Relaxed structures: amorphous Sb28Te44Se28

A learned potential made each cell by melting and quenching, and DFT then relaxed it at 0 K.

A cell of the glass, with its volume free (28 Sb, 28 Se and 44 Te atoms), relaxed in r2SCAN+rVV10:
100
Lattice="14.8333 0 0 0 14.8333 0 0 0 14.8333" pbc="T T T"
Sb 3.002 10.455 0.323
Sb 5.883 7.565 0.405
Te 3.226 0.048 0.628
Se 7.861 0.562 0.551
Se 12.243 1.34 0.618
Sb 9.988 13.847 0.625
Sb 14.793 0.538 0.743
Se 8.546 11.609 0.769
Te 1.04 3.175 0.888
Sb 6.19 12.635 1.21
Se 1.047 9.209 1.755
Se 2.774 12.625 1.885
Te 9.644 3.4 1.974
Sb 2.168 6.753 2.04
Te 5.273 9.964 2.056
Sb 11.025 10.171 2.126
Te 4.121 3.961 2.258
Te 8.616 7.93 2.353
Se 6.515 4.875 2.645
Te 12.931 12.355 2.557
Sb 10.714 6.035 2.678
Sb 11.683 1.707 3.135
Se 9.816 14.633 3.367
Se 12.544 8.408 3.479
Te 14.214 4.322 3.562
Te 5.058 0.887 3.916
Se 3.793 7.396 3.888
Sb 14.762 10.175 4.332
Sb 6.634 6.986 4.388
Se 9.73 10.821 4.436
Sb 8.115 3.191 4.525
Te 6.211 13.221 4.594
Te 1.142 14.227 4.649
Sb 11.455 12.917 4.931
Te 1.72 3.335 5.071
Se 0.815 7.796 5.423
Te 12.569 4.799 5.724
Te 8.903 5.621 5.685
Te 2.006 11.806 5.675
Sb 11.338 9.07 5.772
Se 6.492 9.794 5.754
Te 13.657 0.163 5.899
Te 3.321 1.024 6.296
Te 10.149 1.799 6.326
Se 13.099 10.904 6.383
Te 5.906 2.7 6.726
Sb 4.236 8.945 6.789
Sb 7.732 14.767 6.94
Te 13.75 7.128 7.015
Se 4.834 6.407 7.054
Se 9.251 12.544 7.315
Sb 14.776 2.916 7.372
Te 5.074 13.246 7.398
Te 8.797 8.455 8.221
Sb 7.109 10.83 8.277
Se 1.587 1.295 8.631
Te 10.915 5.818 8.69
Te 1.037 5.286 8.791
Se 0.152 9.197 8.836
Sb 9.711 2.85 9.143
Te 6.697 3.79 9.195
Sb 2.27 11.548 9.162
Sb 6.287 6.757 9.282
Se 4.967 9.426 9.307
Se 11.648 10.715 9.321
Te 12.388 1.596 9.492
Se 8.151 0.454 9.617
Se 0.044 12.868 9.608
Sb 10.028 13.315 9.796
Se 3.762 13.577 9.809
Te 2.924 3.438 10.012
Sb 1.833 8.074 10.51
Sb 10.06 9.242 10.832
Sb 13.879 10.776 10.776
Te 12.012 6.948 10.917
Te 8.18 11.507 11.121
Te 4.176 5.885 11.356
Se 2.199 10.451 11.578
Te 4.88 1.235 11.826
Sb 14.294 5.034 12.028
Se 8.014 7.15 12.027
Te 12.249 2.393 12.17
Te 9.737 3.688 12.163
Se 0.422 7.464 12.572
Se 9.993 14.365 12.623
Te 14.801 0.34 12.699
Sb 3.23 13.973 12.693
Sb 8.08 1.193 12.791
Te 6.406 8.995 12.832
Te 1.723 3.34 12.851
Te 6.199 4.866 12.999
Te 12.927 13.012 12.971
Se 10.89 10.383 13.303
Te 5.301 12.097 13.371
Te 4.896 2.687 14.465
Te 12.753 9.125 14.514
Te 14.633 11.422 14.491
Te 10.978 6.548 14.637
Se 3.366 7.29 14.595
Te 13.414 5.085 14.826

A cell of the glass, with its volume free (28 Sb, 28 Se and 44 Te atoms), relaxed in r2SCAN+rVV10:
100
Lattice="14.9508 0 0 0 14.9508 0 0 0 14.9508" pbc="T T T"
Sb 2.295 11.529 0.041
Te 8.31 12.841 0.099
Te 0.659 9.216 0.649
Te 6.414 8.717 0.914
Se 11.827 3.872 1.311
Te 8.423 1.714 1.382
Te 5.661 12.852 1.401
Te 8.416 4.706 1.835
Se 12.718 7.321 1.845
Sb 11.21 1.519 2.06
Se 0.513 2.587 2.509
Te 3.072 3.265 2.617
Te 5.656 5.079 2.596
Te 2.882 12.511 2.635
Te 3.235 7.671 2.895
Sb 12.206 9.688 3.03
Te 8.924 7.423 3.094
Se 13.69 14.216 3.231
Te 0.011 10.431 3.285
Se 8.956 13.627 3.545
Sb 6.501 14.581 3.552
Sb 11.373 6.142 3.789
Sb 0.705 7.735 4.284
Sb 1.076 0.128 4.357
Sb 14.438 3.868 4.616
Te 4.962 8.752 4.72
Sb 8.429 3.229 4.809
Te 12.328 12.745 4.819
Te 11.214 1.991 4.959
Se 5.856 4.468 5.099
Te 5.5 12.46 5.26
Se 1.614 4.973 5.473
Te 12.16 8.339 5.494
Se 9.024 10.838 5.528
Se 3.554 1.422 5.565
Sb 10.096 14.416 5.766
Sb 7.459 6.725 5.903
Se 1.242 13.071 6.148
Se 7.509 1.227 6.23
Se 14.729 1.705 6.173
Se 9.398 4.962 6.502
Te 1.538 9.182 6.532
Te 7.601 12.481 7.108
Te 3.653 7.541 7.178
Sb 2.111 2.664 7.329
Te 9.027 8.954 7.276
Sb 3.804 14.139 7.322
Te 14.081 5.941 7.521
Sb 6.218 9.361 8.122
Te 13.413 10.875 8.13
Se 4.986 3.454 8.17
Se 3.409 11.609 8.513
Se 13.28 14.688 8.488
Se 6.658 6.79 8.57
Sb 0.551 13.376 8.716
Sb 7.191 2.043 8.769
Te 11.91 2.861 8.822
Se 2.173 0.501 9.137
Te 10.908 11.671 9.101
Te 12.208 7.14 9.208
Te 6.114 14.395 9.243
Te 14.424 3.917 9.41
Te 2.43 6.424 9.696
Te 10.098 4.531 10.101
Te 14.06 9.027 10.108
Te 9.92 0.552 10.301
Sb 4.801 4.943 10.333
Te 9.881 9.321 10.727
Se 6.173 9.865 10.693
Sb 4.322 11.73 10.888
Sb 12.7 14.363 11.069
Te 9.23 12.961 11.343
Se 14.391 1.405 11.489
Se 6.874 2.927 11.543
Te 2.85 3.177 11.52
Se 2.434 10.078 11.727
Te 14.861 12.383 11.896
Sb 4.719 1.119 12.084
Sb 3.834 7.9 12.253
Te 8.491 7.249 12.475
Sb 12.072 9.757 12.474
Te 10.925 3.966 12.743
Se 12.498 7.249 12.95
Se 7.212 13.67 12.876
Se 2.558 14.581 13.007
Sb 9.43 1.516 13.084
Te 1.053 7.451 13.092
Sb 7.96 9.919 13.839
Sb 13.733 2.146 13.859
Sb 6.701 4.126 13.967
Te 11.711 0.032 14.112
Se 4.62 9.658 14.271
Se 4.545 5.555 14.392
Te 0.408 5.188 14.592
Sb 10.511 6.997 14.615
Te 14.553 12.796 14.606
Sb 2.831 3.486 14.69
Te 5.326 1.726 14.811
Te 1.231 0.626 14.914
Se 10.379 9.658 14.869

A cell of the glass, with its volume free (28 Sb, 28 Se and 44 Te atoms), relaxed in r2SCAN+rVV10:
100
Lattice="14.9707 0 0 0 14.9707 0 0 0 14.9707" pbc="T T T"
Te 9.416 8.037 0.007
Se 3.951 7.111 0.436
Sb 2.792 12.177 0.586
Sb 12.932 6.965 0.709
Sb 5.846 9.169 0.787
Se 0.479 6.138 0.877
Te 11.223 2.052 1.343
Te 7.571 11.808 1.281
Te 7.96 1.272 1.562
Se 2.81 3.307 1.603
Se 4.36 14.198 1.561
Sb 14.053 12.066 1.755
Te 1.724 0.988 1.887
Sb 2.142 8.33 1.862
Te 6.562 4.784 2.061
Te 14.028 2.161 2.318
Sb 9.883 4.893 2.329
Se 4.069 10.354 2.308
Te 10.529 14.485 2.464
Se 1.387 12.667 2.811
Se 13.674 9.644 2.901
Se 12.292 5.981 2.977
Sb 1.017 4.561 3.11
Te 9.277 7.63 3.251
Te 6.486 7.26 3.421
Se 12.758 13.512 3.512
Sb 5.849 1.157 3.737
Te 3.119 6.412 4.121
Se 9.833 3.614 4.559
Te 6.089 3.789 4.716
Se 9.312 11.474 4.768
Te 0.324 9.892 4.908
Sb 14.78 0.968 4.977
Te 7.776 14.69 5.197
Se 6.079 9.782 5.258
Se 1.643 2.821 5.424
Sb 10.966 9.627 5.49
Te 3.494 0.248 5.845
Se 14.441 5.909 5.828
Te 4.903 12.814 5.868
Sb 8.968 5.662 6.003
Sb 1.415 7.547 6.125
Te 12.618 2.275 6.334
Se 11.452 6.389 6.372
Sb 7.751 10.936 6.935
Te 2.762 11.345 6.946
Sb 4.592 8.607 7.105
Te 12.645 11.475 7.086
Se 9.27 8.864 7.337
Se 5.893 6.248 7.421
Sb 0.18 3.948 7.526
Te 10.852 13.536 7.472
Te 0.16 13.958 7.618
Te 6.101 2.955 7.751
Te 7.664 0.637 7.868
Se 13.509 8.426 8.297
Te 3.779 1.428 8.381
Se 2.196 5.416 8.518
Sb 12.786 0.459 8.575
Te 9.071 4.659 8.716
Sb 11.242 6.732 8.925
Se 5.965 9.633 9.019
Sb 7.192 7.103 9.474
Te 3.202 11.928 9.691
Te 13.135 4.76 9.788
Te 10.134 1.472 10.001
Te 1.531 14.694 9.98
Te 12.957 10.177 10.132
Te 2.041 9.358 10.187
Se 7.587 12.235 10.339
Sb 5.819 14.106 10.264
Te 0.225 2.216 10.544
Sb 0.018 6.871 10.499
Sb 2.589 3.835 10.574
Se 10.47 10.498 10.634
Sb 10.103 13.223 10.573
Se 5.547 5.962 11.158
Te 7.112 1.427 11.476
Te 13.004 13.825 11.506
Te 13.04 8.154 12.144
Se 8.984 7.682 12.341
Te 11.352 2.011 12.424
Sb 10.578 4.76 12.454
Te 14.886 11.877 12.502
Te 1.316 5.342 12.615
Sb 3.191 8.26 12.736
Te 4.28 13.072 12.673
Te 2.98 0.703 12.895
Te 5.416 10.115 13.016
Sb 6.978 6.372 13.333
Se 9.327 13.729 13.251
Te 5.332 2.108 13.547
Se 8.329 4.13 13.636
Sb 9.083 10.929 13.997
Te 0.579 13.958 14.212
Te 1.159 9.638 14.269
Sb 11.708 13.736 14.251
Se 12.359 4.703 14.398
Se 11.56 11.178 14.791
Sb 6.43 14.288 14.932

A cell of the glass, with its volume free (28 Sb, 28 Se and 44 Te atoms), relaxed in r2SCAN+rVV10:
100
Lattice="14.9838 0 0 0 14.9838 0 0 0 14.9838" pbc="T T T"
Se 8.762 6.547 0.019
Te 6.597 11.652 0.098
Se 1.337 7.304 0.15
Sb 10.809 4.897 0.337
Sb 12.941 11.641 0.581
Sb 6.84 3.732 0.715
Te 9.447 12.04 0.738
Sb 13.959 8.018 0.912
Sb 0.696 4.832 0.96
Te 6.021 7.772 1.037
Se 9.553 2.95 1.632
Se 0.055 12.712 1.691
Se 0.214 1.909 2.025
Te 3.858 9.296 1.958
Te 9.817 9.436 2.084
Se 13.787 5.812 2.4
Te 3.067 4.637 2.548
Sb 2.733 1.631 2.741
Sb 8.727 14.198 2.921
Se 11.424 13.95 3.12
Te 6.061 2.748 3.306
Te 5.607 14.278 3.287
Sb 7.437 8.36 3.416
Sb 6.008 11.025 3.378
Se 10.498 6.274 3.491
Te 1.053 10.08 3.612
Sb 14.493 14.356 3.687
Se 2.047 13.961 3.93
Se 12.244 2.713 4.105
Sb 9.839 3.779 4.108
Sb 10.676 10.761 4.503
Se 8.332 12.238 4.616
Se 8.858 1.005 4.94
Te 1.714 7.773 4.945
Te 12.986 8.626 5.082
Te 6.768 4.725 5.196
Sb 11.391 0.505 5.25
Se 2.767 2.384 5.272
Te 4.504 8.094 5.325
Sb 14.871 3.734 5.679
Se 4.873 10.796 5.685
Se 13.895 12.695 5.74
Sb 10.838 7.119 6.002
Sb 1.263 11.702 6.019
Te 5.349 14.317 5.989
Se 9.21 9.298 6.059
Te 4.33 5.322 6.294
Sb 2.396 0.153 6.564
Se 12.744 4.891 6.859
Te 14.498 1.288 7.004
Se 1.42 4.958 7.53
Te 10.016 13.178 7.556
Te 9.795 3.099 7.747
Sb 12.855 10.382 7.709
Se 0.471 9.972 7.89
Te 7.536 6.921 8.134
Sb 14.196 6.527 8.337
Te 7.641 1.419 8.459
Te 3.551 1.745 8.787
Se 4.027 8.946 8.767
Te 7.964 11.762 8.809
Se 12.011 8.317 9.084
Te 9.494 5.34 9.321
Te 5.959 13.598 9.417
Sb 1.074 2.961 9.47
Te 1.871 12.364 9.742
Te 11.687 13.885 9.654
Se 13.398 12.027 9.933
Sb 5.262 6.966 9.964
Se 13.562 4.936 10.34
Te 9.246 8.782 10.615
Sb 4.149 10.791 10.61
Te 0.752 8.141 10.899
Te 8.756 1.29 10.978
Se 3.016 14.382 10.961
Te 0.151 0.547 11.215
Se 2.373 4.399 11.243
Te 12.642 1.752 11.551
Sb 9.133 13.107 11.621
Te 6.685 8.537 11.905
Sb 13.255 9.464 11.923
Sb 6.142 1.369 12.19
Te 6.042 4.295 12.234
Sb 0.249 5.636 12.256
Te 6.332 13.032 12.404
Sb 8.54 5.718 12.516
Te 2.739 9.426 12.744
Te 10.075 10.446 12.685
Se 10.074 3.657 13.14
Se 2.764 13.78 13.391
Te 12.55 13.546 13.517
Te 12.485 7.168 13.562
Te 13.511 2.995 13.892
Se 14.691 10.592 13.901
Te 10.026 14.593 14.038
Te 3.166 1.352 14.194
Sb 0.337 0.792 14.333
Te 6.764 0.992 14.909
Te 4.023 4.394 14.863
Te 3.633 11.298 14.932

A cell of the glass, with its volume free (28 Sb, 28 Se and 44 Te atoms), relaxed in r2SCAN+rVV10:
100
Lattice="15.005 0 0 0 15.005 0 0 0 15.005" pbc="T T T"
Sb 2.426 6.498 0.029
Se 3.006 12.714 0.067
Se 0.08 5.332 0.356
Sb 4.157 2.458 0.49
Te 10.455 3.678 0.966
Sb 12.952 0.462 1.14
Se 10.383 0.965 1.065
Te 1.013 9.13 1.336
Te 10.159 6.793 1.471
Sb 13.322 7.706 1.556
Sb 7.272 13.992 1.688
Sb 5.219 10.603 1.788
Sb 2.107 14.524 1.784
Se 6.482 4.281 1.998
Sb 14.469 11.992 1.982
Se 13.349 2.752 2.384
Te 12.215 10.257 2.366
Se 4.3 0.611 2.558
Se 9.439 12.899 2.595
Te 2.819 5.33 2.686
Se 7.329 9.454 2.808
Sb 5.388 6.37 3.196
Se 13.188 13.961 3.249
Sb 8.98 4.131 3.358
Te 0.633 2.455 3.473
Se 8.013 1.71 3.696
Te 1.457 11.634 3.941
Te 5.812 12.843 3.898
Se 13.542 6.73 4.07
Sb 10.299 0.512 4.287
Sb 8.201 11.321 4.417
Sb 1.356 7.872 4.478
Te 9.794 7.964 4.581
Se 3.859 8.694 5.021
Te 11.365 3.216 5.114
Sb 12.55 8.803 5.373
Te 5.817 4.898 5.649
Te 3.582 3.191 5.869
Te 0.026 1.954 6.141
Sb 1.636 14.566 6.227
Te 14.377 12.756 6.324
Te 4.666 0.65 6.402
Te 1.625 5.769 6.397
Se 0.303 9.393 6.425
Se 9.134 14.766 6.485
Te 6.523 9.684 6.74
Sb 7.704 1.886 6.77
Te 8.382 7.593 6.938
Sb 3.97 7.283 7.216
Te 9.752 3.881 7.286
Se 10.882 10.794 7.407
Te 3.428 12.121 7.404
Te 12.635 14.699 7.367
Se 12.286 7.138 7.461
Se 7.208 11.583 8.321
Sb 0.168 7.774 8.488
Te 11.154 12.856 8.927
Te 1.433 0.134 9.01
Te 13.63 3.792 8.955
Te 4.989 3.853 9.042
Se 2.645 8.694 9.027
Sb 0.923 12.329 9.086
Sb 11.551 8.95 9.192
Se 7.502 0.897 9.282
Sb 4.889 0.997 9.298
Te 1.21 4.396 9.702
Sb 4.876 11.391 9.733
Se 13.929 9.725 9.877
Se 10.906 1.277 9.994
Te 7.495 3.726 10.307
Te 11.869 5.318 10.513
Te 5.09 7.288 10.58
Sb 13.413 0.892 10.757
Sb 8.212 12.539 11.114
Se 5.737 13.37 11.247
Te 13.441 13.006 11.261
Se 2.4 11.85 11.357
Te 7.53 6.312 11.579
Sb 10.607 3.051 11.861
Se 7.789 10.118 12.04
Te 1.449 2.945 12.127
Te 1.894 8.022 12.315
Sb 4.497 9.286 12.526
Sb 2.715 14.02 12.82
Se 12.707 2.14 13.032
Te 3.553 4.439 13.12
Te 13.807 5.699 13.099
Te 14.933 14.337 13.271
Te 12.715 8.29 13.352
Te 9.153 13.992 13.393
Se 5.478 1.146 13.609
Te 10.123 7.282 13.695
Te 0.659 10.029 13.718
Te 10.73 11.847 14.052
Te 7.679 2.387 14.23
Te 6.923 5.099 14.364
Sb 8.506 10.068 14.563
Se 1.768 1.479 14.963
Te 5.499 8.142 14.962
Se 6.547 12.005 14.958

A cell of the glass, with its volume free (28 Sb, 28 Se and 44 Te atoms), relaxed in r2SCAN+rVV10:
100
Lattice="15.0231 0 0 0 15.0231 0 0 0 15.0231" pbc="T T T"
Te 8.155 7.977 0.097
Te 14.956 1.134 0.211
Te 11.284 11.293 0.206
Sb 10.626 4.915 0.314
Te 13.056 13.523 0.43
Se 3.93 1.373 0.595
Sb 4.592 8.527 0.646
Se 13.32 7.743 0.764
Sb 4.955 12.824 0.763
Se 11.541 2.619 1.099
Sb 8.274 10.617 1.452
Te 6.414 0.012 2.041
Te 2.092 8.191 2.039
Se 8.847 4.942 2.257
Te 2.366 12.801 2.258
Sb 2.077 1.144 2.393
Te 4.887 4.266 2.436
Se 5.757 10.978 2.39
Te 2.121 4.129 2.557
Sb 9.521 2.398 2.734
Se 11.341 8.787 2.929
Sb 13.92 8.235 3.268
Te 8.258 13.363 3.341
Te 10.757 14.45 3.361
Te 6.249 6.961 3.528
Se 13.652 11.526 3.628
Se 14.266 0.458 4.327
Se 13.456 5.838 4.284
Te 2.811 9.287 4.507
Te 8.027 9.015 4.617
Te 3.875 0.763 4.768
Sb 10.298 7.303 4.804
Te 3.495 13.067 4.809
Se 10.801 3.178 4.851
Te 6.806 2.813 4.955
Sb 11.441 11.406 4.992
Te 4.364 7.174 5.517
Sb 14.749 13.027 5.533
Sb 0.496 5.456 5.821
Sb 0.873 1.722 5.874
Sb 10.515 1.014 6.18
Se 7.87 1.045 6.423
Sb 6.758 11.832 6.373
Te 7.014 5.076 6.64
Te 11.654 8.926 6.677
Se 12.497 12.946 6.853
Se 14.259 3.52 7.034
Te 0.155 10.365 7.152
Se 9.188 12.131 7.302
Te 11.454 4.997 7.634
Te 2.894 10.441 7.742
Se 5.629 13.715 7.757
Te 1.273 14.723 7.871
Se 5.991 10.021 8.13
Te 0.21 7.085 8.204
Te 11.26 2.454 8.72
Te 2.771 3.443 8.677
Se 6.769 3.836 8.829
Se 4.624 7.043 8.789
Sb 9.206 8.899 8.766
Sb 8.485 13.989 9.099
Te 9.703 6.203 9.516
Sb 14.252 11.464 9.641
Sb 0.463 4.787 9.859
Sb 5.293 11.886 9.859
Te 14.969 0.861 10.09
Sb 2.63 8.252 10.058
Sb 4.713 4.908 10.202
Se 11.102 10.039 10.237
Te 11.145 14.198 10.189
Te 4.285 0.765 10.275
Te 1.873 12.197 10.343
Sb 12.357 7.797 10.686
Se 7.744 12.156 10.79
Se 7.804 8.013 11.005
Se 7.811 1.347 11.056
Sb 2.178 2.121 11.462
Se 2.071 5.99 11.549
Te 14.619 9.382 11.514
Te 4.879 9.403 11.757
Sb 10.323 1.388 11.882
Te 0.164 13.448 12.331
Te 5.018 14.292 12.531
Te 13.435 1.662 12.786
Sb 9.319 9.157 12.786
Te 13.306 4.419 12.951
Se 11.241 7.425 13.005
Se 5.151 3.278 13.123
Te 8.878 4.018 13.238
Sb 9.758 12.611 13.201
Sb 7.09 1.52 13.572
Te 2.41 0.008 13.81
Te 3.337 10.407 13.855
Se 4.155 6.522 14.036
Se 9.872 0.013 14.142
Se 7.441 11.834 14.273
Te 0.331 7.19 14.371
Sb 6.12 5.019 14.787
Te 0.159 11.922 14.761
Te 0.424 4.429 14.892
